Relaxed structures: amorphous Ti76Ge15Ta9 oxide

A learned potential made each cell by melting and quenching, and DFT then relaxed it at 0 K.

A cell of the glass, with its volume free (Ge5O65Ta2Ti25), relaxed in r2SCAN+rVV10:
97
Lattice="10.3405 0 0 0 10.3405 0 0 0 10.3405" pbc="T T T"
Ti 3.25 8.044 0.108
O 2.817 9.987 0.164
O 4.013 2.208 0.29
O 8.785 4.414 0.329
O 9.021 9.243 0.52
Ti 5.293 3.959 0.597
O 2.772 6.449 0.778
Ge 7.346 8.992 0.92
O 8.551 1.766 1.136
O 6.131 5.547 1.127
O 1.239 8.376 1.105
O 1.028 4.204 1.193
Ti 8.016 5.81 1.226
O 1.096 1.345 1.295
Ti 2.607 2.943 1.312
O 9.681 6.878 1.414
O 4.594 8.06 1.356
O 6.486 0.047 1.483
O 3.752 4.338 1.481
Ta 1.097 6.136 1.605
Ge 1.674 10.033 1.727
O 6.155 2.986 1.891
O 7.224 7.58 1.94
Ti 6.941 1.506 2.411
Ti 9.97 1.723 2.603
Ti 5.446 7.075 2.648
O 3.152 2.171 2.842
O 3.018 9.878 2.818
O 8.347 5.127 2.905
O 0.242 10.278 3.094
O 1.041 5.551 3.362
O 8.389 1.508 3.63
O 0.465 2.869 3.594
O 3.729 6.796 3.657
Ti 3.898 0.867 3.851
O 5.822 1.038 3.94
O 5.901 5.511 3.88
O 1.309 8.089 4.113
O 5.948 8.214 4.061
O 8.765 8.334 4.192
Ge 10.288 9.115 4.431
Ti 7.728 4.998 4.561
O 2.93 4.264 4.747
Ti 1.1 4.351 4.73
O 7.013 3.379 4.921
Ti 4.343 5.371 4.896
Ti 2.956 8.029 4.939
O 3.457 9.738 5.239
Ti 7.163 1.622 5.312
Ti 7.261 8.372 5.273
O 3.723 1.741 5.429
O 9.407 4.264 5.39
O 7.715 10.164 5.617
O 7.73 6.501 5.776
O 1.023 5.779 5.928
O 4.014 6.763 6.108
O 0.028 9.834 6.071
O 8.704 1.763 6.58
O 1.125 3.031 6.597
O 5.094 4.606 6.562
O 1.949 7.969 6.602
O 5.44 9.43 6.573
Ti 4.287 0.582 6.713
O 5.99 1.811 6.806
Ti 9.557 3.377 6.963
Ti 8.662 10.226 7.347
O 7.682 8.531 7.372
Ti 1.267 9.373 7.536
O 7.649 4.425 7.578
Ti 1.112 6.379 7.564
O 2.545 0.306 7.737
Ti 8.035 6.356 7.743
Ge 2.357 3.361 7.848
Ti 5.984 3.464 7.768
O 9.797 7.251 7.777
O 3.856 2.424 7.926
O 2.648 5.139 7.941
Ti 4.458 5.969 7.872
O 6.194 6.718 7.904
O 10.234 4.793 8.04
Ti 5.815 8.639 8.218
O 10.054 9.656 8.578
O 4.901 0.106 8.737
O 7.776 0.518 8.799
O 4.118 7.637 8.802
O 9.486 2.628 8.935
O 1.523 8.05 8.956
O 4.999 4.601 9.06
Ti 3.535 0.953 9.394
O 1.709 2.999 9.453
O 6.575 2.828 9.56
O 8.328 6.808 9.63
Ge 8.094 1.955 9.771
Ti 0.054 4.143 9.824
Ta 9.991 7.895 9.835
O 6.464 8.635 9.833
O 0.583 6.041 9.895

A cell of the glass, with its volume free (Ge5O68Ta4Ti24), relaxed in r2SCAN+rVV10:
101
Lattice="10.589 0 0 0 10.589 0 0 0 10.589" pbc="T T T"
O 0.391 5.659 0.04
O 8.148 0.634 0.286
O 2.147 2.519 0.264
O 7.556 8.115 0.284
O 7.439 3.672 0.473
O 5.21 9.337 0.506
Ti 5.802 2.813 0.628
Ti 7.249 6.423 0.627
O 4.612 4.178 0.767
O 3.133 6.096 0.867
Ti 9.523 10.307 1.168
Ti 3.952 10.286 1.284
O 4.726 1.383 1.434
O 9.761 3.324 1.376
O 8.779 5.513 1.353
Ge 1.518 5.68 1.407
Ti 0.907 2.545 1.564
O 9.952 8.639 1.76
O 0.268 0.767 1.898
O 6.415 5.59 2.146
Ti 4.591 5.781 2.204
O 2.487 9.831 2.315
O 6.566 2.72 2.435
Ti 8.021 4.03 2.386
O 1.636 4.18 2.369
O 1.266 6.772 2.715
O 8.537 0.142 2.883
O 4.442 7.463 2.867
O 1.935 1.953 3.097
Ge 10.583 7.842 3.157
Ti 5.469 1.396 3.264
O 4.969 10.153 3.261
Ti 1.453 0.15 3.476
O 4.139 4.844 3.672
O 8.862 2.878 3.8
O 6.94 8.17 3.795
O 4.252 2.363 4.021
Ti 2.754 3.395 4.056
O 7.857 5.01 4.064
O 9.352 7.104 4.081
Ti 5.189 8.487 4.132
O 0.872 8.905 4.258
Ta 8.809 1.007 4.459
O 0.006 0.72 4.662
O 6.686 1.228 4.696
Ti 7.738 6.898 4.833
O 10.537 4.761 5.075
O 2.533 10.553 5.078
Ge 8.908 4.104 5.269
O 2.59 4.915 5.438
O 5.725 6.671 5.369
O 2.263 2.451 5.583
O 3.495 8.008 5.576
Ti 4.475 5.358 5.752
Ti 1.984 8.941 5.862
O 8.198 10.348 5.928
O 5.682 9.267 5.999
Ge 6.365 0.28 6.189
O 9.141 2.61 6.259
O 5.302 3.847 6.313
Ge 1.099 4.973 6.369
O 8.337 7.781 6.423
O 8.084 5.247 6.462
O 4.661 1.071 6.584
Ti 2.754 1.123 6.686
O 0.213 9.271 6.925
O 1.105 6.561 7.129
Ti 4.987 7.789 7.16
Ti 9.125 9.314 7.349
O 6.867 1.553 7.352
O 0.916 3.609 7.445
O 4.164 6.104 7.399
O 2.59 9.866 7.412
Ta 5.311 2.656 7.814
Ti 9.992 2.287 7.924
Ti 8.24 6.414 7.875
O 9.275 0.58 8.142
O 1.24 1.231 8.137
O 6.541 7.278 8.12
O 3.447 2.381 8.171
O 9.805 5.267 8.502
O 9.481 7.765 8.631
O 4.542 8.671 8.608
O 7.179 9.803 8.669
O 8.462 2.862 8.941
O 5.368 4.209 8.948
Ti 0.446 6.737 8.883
Ti 1.939 3.127 9.113
Ti 7.671 0.952 9.199
O 2.561 4.82 9.21
Ta 1.555 10.005 9.167
O 1.558 8.097 9.37
O 5.926 1.798 9.617
O 0.086 3.027 9.644
O 7.79 5.628 9.609
Ti 6.1 8.571 9.688
Ti 4.253 5.345 9.828
Ta 9.208 4.289 10.216
O 10.579 10.194 10.167
O 2.882 10.507 10.312
O 5.435 6.662 10.452

A cell of the glass, with its volume free (Ge5O65Ta2Ti25), relaxed in r2SCAN+rVV10:
97
Lattice="10.5253 0 0 0 10.5253 0 0 0 10.5253" pbc="T T T"
O 9.246 1.323 0.036
Ge 7.53 7.635 0.546
Ti 0.321 7.748 0.585
O 2.154 8.449 0.648
O 8.359 9.342 0.631
O 2.316 3.013 0.78
O 9.375 3.93 0.761
O 6.74 6.043 0.803
O 4.058 6.426 0.847
O 9.141 6.869 0.9
Ti 5.502 4.802 1.051
O 6.174 8.427 1.443
O 7.287 0.722 1.705
O 2.221 0.635 1.835
O 6.524 3.461 1.812
O 0.11 9.289 1.785
O 4.577 1.393 1.9
Ti 9.552 5.243 1.957
Ge 3.049 2.256 2.2
Ti 4.779 7.572 2.196
Ta 8.999 10.253 2.247
Ge 6.16 1.882 2.413
Ti 1.985 9.556 2.354
O 3.961 3.88 2.634
O 0.377 6.712 2.614
O 9.844 1.316 2.85
O 3.511 8.619 2.868
O 8.144 5.224 2.978
O 0.135 4.338 3.332
O 5.151 6.138 3.266
O 8.428 9.205 3.599
O 1.951 2.406 3.665
Ti 10.455 2.556 3.984
O 1.198 9.738 4.109
O 6.303 1.727 4.165
Ti 4.181 4.865 4.158
Ti 0.679 5.989 4.194
O 2.49 5.739 4.305
O 5.795 9.51 4.437
O 3.662 0.53 4.492
Ti 7.467 5.423 4.665
O 7.115 7.132 4.745
O 5.991 4.262 4.805
O 8.883 2.892 4.882
O 9.474 5.718 5.206
Ti 7.337 8.937 5.242
Ti 2.541 1.651 5.327
O 3.827 3.12 5.359
O 0.475 1.646 5.555
O 0.955 7.356 5.642
Ti 5.78 2.558 5.661
Ti 1.386 9.194 5.743
Ti 4.542 9.896 5.671
O 8.267 10.5 5.775
O 3.25 8.443 5.862
Ti 8.753 1.634 6.231
O 4.094 5.559 6.178
Ti 2.67 6.686 6.373
O 2.333 0.119 6.572
O 4.98 0.981 6.705
O 7.496 5.245 6.71
O 8.558 7.951 6.733
O 1.682 5.007 6.78
Ge 8.967 6.216 6.818
O 5.926 8.925 6.802
O 7.151 2.211 6.86
Ti 3.319 4.024 7.115
O 0.137 9.77 7.134
O 2.27 2.446 7.251
O 5.267 3.59 7.502
Ti 0.89 1.022 7.598
O 9.711 1.993 7.842
O 10.089 6.188 8.123
O 2.453 6.928 8.21
Ti 9.332 8.895 8.199
O 5.663 6.4 8.252
Ge 6.358 4.778 8.367
Ti 5.589 1.496 8.479
Ti 5.855 8.189 8.474
O 8.47 10.336 8.565
Ti 1.126 5.337 8.68
O 2.908 4.358 8.903
O 8.001 4.386 8.961
O 0.442 3.701 9.222
O 6.021 10.393 9.21
O 1.364 1.055 9.276
O 7.537 7.907 9.29
O 4.067 1.844 9.353
O 4.308 8.41 9.41
O 7.139 2.084 9.512
Ti 2.415 2.595 9.587
Ta 9.125 2.985 9.639
O 10.425 8.503 9.586
O 5.447 4.303 9.911
Ti 7.626 0.369 10.142
Ti 3.056 7.297 10.062
O 1.256 6.241 10.352

A cell of the glass, with its volume free (Ge4O68Ta4Ti25), relaxed in r2SCAN+rVV10:
101
Lattice="10.4798 0 0 0 10.4798 0 0 0 10.4798" pbc="T T T"
O 7.944 0.009 0.091
O 1.876 8.315 0.149
O 10.451 9.766 0.278
O 8.717 2.353 0.658
Ta 6.718 6.015 0.661
O 0.577 1.536 0.93
Ti 0.062 3.503 0.906
Ti 3.425 7.599 0.937
O 6.858 7.942 0.899
O 10.335 5.305 1.004
Ti 1.874 10.168 0.998
O 4.818 6.11 1.089
Ti 9.461 0.672 1.202
Ti 3.294 4.681 1.196
O 5.5 1.919 1.447
O 6.665 4.24 1.46
O 3.191 1.154 1.595
O 5.86 9.923 1.635
O 1.804 3.731 1.664
O 3.435 9.175 1.837
O 8.091 6.195 2.078
O 2.711 6.524 2.366
Ti 4.597 0.429 2.649
O 1.018 9.903 2.629
O 9.843 3.611 2.749
Ti 9.615 5.582 2.696
Ge 6.542 8.608 2.69
O 4.114 3.837 2.837
Ta 6.025 3.321 2.932
O 8.196 9.015 3.047
O 9.175 0.858 3.061
O 5.96 7.13 3.427
O 0.234 6.874 3.471
Ti 2.5 3.227 3.842
O 5.459 1.675 3.873
O 1.17 1.886 3.889
O 5.442 9.533 3.956
O 3.309 0.344 4.104
Ti 9.672 2.329 4.142
O 7.701 2.864 4.083
O 1.633 4.682 4.156
O 6.159 4.669 4.309
Ta 2.164 6.648 4.261
Ta 1.474 10.328 4.381
O 8.927 5.508 4.644
Ti 8.809 9.772 4.596
O 2.663 8.531 4.7
O 3.789 5.984 4.97
Ti 5.554 6.368 5.024
O 0.062 8.904 4.983
O 10.196 0.663 5.337
Ti 9.882 7.046 5.328
O 7.662 0.395 5.45
O 3.266 2.939 5.497
Ti 4.354 9.445 5.454
Ti 6.311 1.539 5.561
Ti 7.779 4.295 5.57
O 8.22 8.262 5.612
O 9.465 3.099 5.858
O 1.055 6.593 5.876
O 5.265 7.938 6.132
O 4.994 0.532 6.204
O 1.968 0.214 6.328
O 6.713 5.729 6.418
O 6.609 3.055 6.536
Ge 0.233 0.154 7.063
O 9.239 6.738 7.137
Ge 3.344 3.334 7.183
Ti 8.265 8.337 7.544
O 9.203 9.839 7.545
O 4.615 4.445 7.568
O 8.422 4.474 7.606
O 3.952 9.361 7.629
O 1.949 4.273 7.753
O 0.506 1.669 7.893
Ti 9.614 2.908 7.853
O 3.378 6.838 7.866
Ti 2.869 0.174 8.049
Ti 6.319 4.633 8.087
O 3.596 1.918 8.194
O 1.142 9.503 8.238
Ti 4.889 7.733 8.264
O 8.329 1.803 8.443
O 6.681 8.751 8.461
Ge 2.247 5.772 8.613
Ti 9.423 5.718 8.789
O 0.705 6.571 8.845
O 5.877 6.208 9.083
O 10.233 3.942 9.305
O 9.109 7.762 9.284
O 6.405 3.338 9.391
Ti 0.333 8.446 9.527
O 5.664 0.7 9.693
O 2.833 0.297 9.899
Ti 7.319 1.873 9.934
O 8.062 5.473 9.92
O 4.636 8.385 9.987
Ti 6.4 9.515 10.215
O 2.695 5.808 10.31
O 3.847 3.455 10.446
Ti 4.165 1.711 10.468

A cell of the glass, with its volume free (Ge6O67Ta2Ti25), relaxed in r2SCAN+rVV10:
100
Lattice="10.6026 0 0 0 10.6026 0 0 0 10.6026" pbc="T T T"
O 3.148 0.438 0.199
O 5.114 5.889 0.22
O 0.173 7.567 0.336
O 4.381 8.916 0.278
Ti 6.522 8.836 0.605
O 8.797 5.501 0.722
O 2.572 6.222 0.8
Ti 2.532 2.107 0.949
O 8.423 8.478 0.948
O 6.519 10.58 0.914
O 4.157 2.977 1.039
Ti 10.235 9.559 0.979
O 9.21 0.423 1.287
Ti 9.515 2.257 1.289
O 7.696 2.52 1.582
Ti 4.218 6.573 1.668
Ti 3.318 9.81 1.692
O 0.747 1.805 1.846
Ta 9.234 6.936 1.858
O 5.812 7.809 2.063
O 1.454 9.72 2.124
Ti 6.918 1.112 2.353
O 2.293 3.73 2.39
O 3.027 1.077 2.617
O 0.319 6.12 2.641
O 3.126 7.954 2.602
O 10.154 8.507 2.65
Ti 4.254 3.424 2.796
O 9.734 3.638 2.848
O 4.542 5.214 2.828
O 4.705 10.007 2.906
O 5.477 1.889 3.116
Ti 1.259 7.855 3.107
O 8.018 6.856 3.233
Ti 0.938 4.337 3.32
Ti 1.252 0.922 3.521
O 7.331 9.988 3.543
Ti 5.951 8.794 3.712
O 10.258 0.185 3.852
O 8.009 1.734 3.992
O 7.221 4.532 4.082
Ge 8.518 3.391 4.153
Ti 4.1 0.656 4.378
O 0.941 2.587 4.543
O 1.83 5.361 4.508
O 3.721 2.755 4.576
O 5.956 7.136 4.724
Ti 8.74 0.056 4.773
O 2.425 0.154 4.795
Ge 7.489 6.121 4.827
O 0.956 8.052 4.808
O 5.041 9.545 5.174
O 9.182 6.398 5.433
O 9.007 9.072 5.533
O 9.354 3.758 5.67
O 9.631 1.231 6.123
O 3.273 7.396 6.111
O 4.664 1.087 6.172
Ge 0.167 2.764 6.166
O 6.198 3.232 6.218
Ti 2.338 5.669 6.189
Ti 4.403 3.061 6.272
O 4.027 4.973 6.29
Ta 10.15 7.76 6.285
O 7.29 0.359 6.486
Ti 5.093 7.244 6.53
O 6.897 5.846 6.583
O 1.2 4.195 6.781
O 6.574 8.401 6.95
Ti 5.598 10.243 6.952
O 1.136 6.894 7.151
O 0.569 9.367 7.204
Ti 2.323 8.56 7.442
Ge 8.461 1.162 7.512
Ti 6.968 4.096 7.615
O 4.254 8.942 7.617
O 0.657 2.047 7.775
O 3.339 2.757 7.789
O 9.135 7.689 7.927
O 8.101 2.742 8.087
O 5.255 6.603 8.244
Ti 7.429 7.234 8.18
O 2.457 10.441 8.252
Ti 0.542 0.17 8.465
Ti 1.929 3.518 8.493
O 9.257 0.192 8.671
O 5.376 0.253 8.711
O 8.1 5.32 8.742
O 5.571 3.964 8.753
O 2.881 5.212 8.9
O 2.389 8.002 9.162
Ge 4.604 5.334 9.269
Ti 3.935 10.001 9.348
O 0.386 5.175 9.403
O 6.839 8.192 9.563
Ge 9.349 4.749 9.848
O 1.728 2.717 10.093
Ti 1.482 6.633 10.055
O 0.599 10.188 10.17
O 9.585 3.064 10.301

A cell of the glass, with its volume free (Ge4O68Ta4Ti25), relaxed in r2SCAN+rVV10:
101
Lattice="10.7902 0 0 0 10.7902 0 0 0 10.7902" pbc="T T T"
O 6.443 0.732 0.049
O 5.014 6.953 0.001
O 7.957 6.585 0.064
O 4.578 9.404 0.057
Ti 1.031 6.759 0.27
O 2.366 8.22 0.437
O 0.743 2.748 0.542
Ta 5.453 2.282 0.598
O 9.066 4.206 0.751
O 2.011 0.222 0.899
Ti 4.686 5.287 1.138
Ge 10.111 3.015 1.484
O 1.281 5.462 1.458
O 10.67 7.386 1.555
O 9.032 1.66 1.716
Ti 4.348 8.187 1.745
O 4.395 3.528 1.809
O 6.354 5.484 1.86
Ti 7.512 6.882 1.981
O 3.784 6.445 2.148
O 8.372 8.635 2.069
O 0.199 10.014 2.312
O 6.104 1.933 2.445
O 5.944 8.02 2.423
Ti 1.874 0.17 2.886
O 10.57 3.858 2.947
Ti 0.034 5.832 2.889
Ge 7.787 1.739 2.953
O 8.952 6.229 2.953
Ta 9.986 8.66 2.958
O 3.231 9.052 3.044
O 3.53 1.099 3.122
O 0.98 1.642 3.288
O 7.763 0.151 3.639
Ti 4.388 2.579 3.601
O 7.99 3.121 3.954
O 2.945 3.65 4.031
O 0.452 7.409 3.978
Ti 1.217 3.25 4.254
O 5.626 4.709 4.515
O 0.771 5.107 4.583
O 1.458 10.071 4.641
Ti 2.682 8.597 4.776
O 9.5 9.266 4.837
O 2.907 6.672 5.087
Ti 7.462 4.401 5.167
O 4.917 2.168 5.33
Ti 7.727 10.399 5.351
Ti 4.493 5.694 5.521
O 7.858 6.174 5.478
O 5.93 10.656 5.847
Ti 1.093 6.344 5.92
O 3.872 9.244 5.924
O 1.241 2.651 5.958
O 5.387 7.128 5.99
O 9.336 3.974 6.07
Ti 0.158 9.593 6.068
O 7.316 8.758 6.244
O 8.493 0.843 6.324
O 1.35 8.217 6.336
Ti 8.574 7.351 6.626
O 6.836 3.814 6.708
O 10.179 6.376 6.673
Ti 5.468 8.844 6.731
Ta 4.855 1.181 6.939
O 0.22 0.345 7.007
O 3.046 0.936 7.139
O 4.049 4.918 7.166
O 1.344 5.081 7.309
O 9.738 8.867 7.387
Ti 1.387 1.724 7.49
Ti 10.154 4.457 7.457
Ti 9.206 1.307 7.975
O 10.511 2.653 8.148
O 5.208 2.499 8.197
O 5.498 10.469 8.242
O 8.1 7.269 8.366
O 5.07 7.958 8.434
Ti 6.717 3.621 8.502
O 7.84 2.157 8.65
Ta 2.929 4.747 8.639
O 8.666 4.609 8.681
O 2.193 2.986 8.837
O 6.219 5.457 8.809
O 2.559 9.306 8.943
Ti 9.117 8.945 9.156
O 9.141 10.702 9.157
O 2.425 6.522 9.344
O 1.231 0.655 9.371
Ti 6.45 7.015 9.487
Ti 3.571 8.012 9.631
O 10.655 5.924 9.829
O 7.227 8.956 9.891
Ge 5.927 10.138 9.952
O 10.722 8.747 10.095
O 3.882 4.602 10.223
Ge 9.066 5.328 10.237
Ti 1.443 9.78 10.322
Ti 2.036 1.801 10.521
O 6.399 3.552 10.505
O 3.869 1.726 10.577
